Relaxed structures from a DFT study of these cases:
- cleavage on the (111) plane of Mo (Im-3m)
- the (111) surface of Mo (Im-3m); cut between atomic planes 0.91 Å apart

They can include metastable forms, forms that only their symmetry keeps from distorting, and reference structures, such as a clean host or a free molecule. Many lattices were held, and may come from another functional. Learned potentials proposed many of the starting structures, and made any amorphous part.

A slab (17 Mo atoms), relaxed in r2SCAN with the first 5 atoms held:
17
Lattice="4.4567 0 0 2.2284 3.8597 0 0 0 27.1" pbc="T T F"
Mo 2.228 1.286 11.709
Mo 4.457 2.573 12.618
Mo 0 0 13.528
Mo 2.228 1.286 14.438
Mo 4.457 2.573 15.347
Mo 2.228 1.286 6.52
Mo 4.457 2.573 7.234
Mo 0 0 7.941
Mo 2.228 1.286 8.967
Mo 4.457 2.573 9.849
Mo 0 0 10.804
Mo 0 0 16.252
Mo 2.228 1.286 17.207
Mo 4.457 2.573 18.089
Mo 0 0 19.115
Mo 2.228 1.286 19.822
Mo 4.457 2.573 20.536
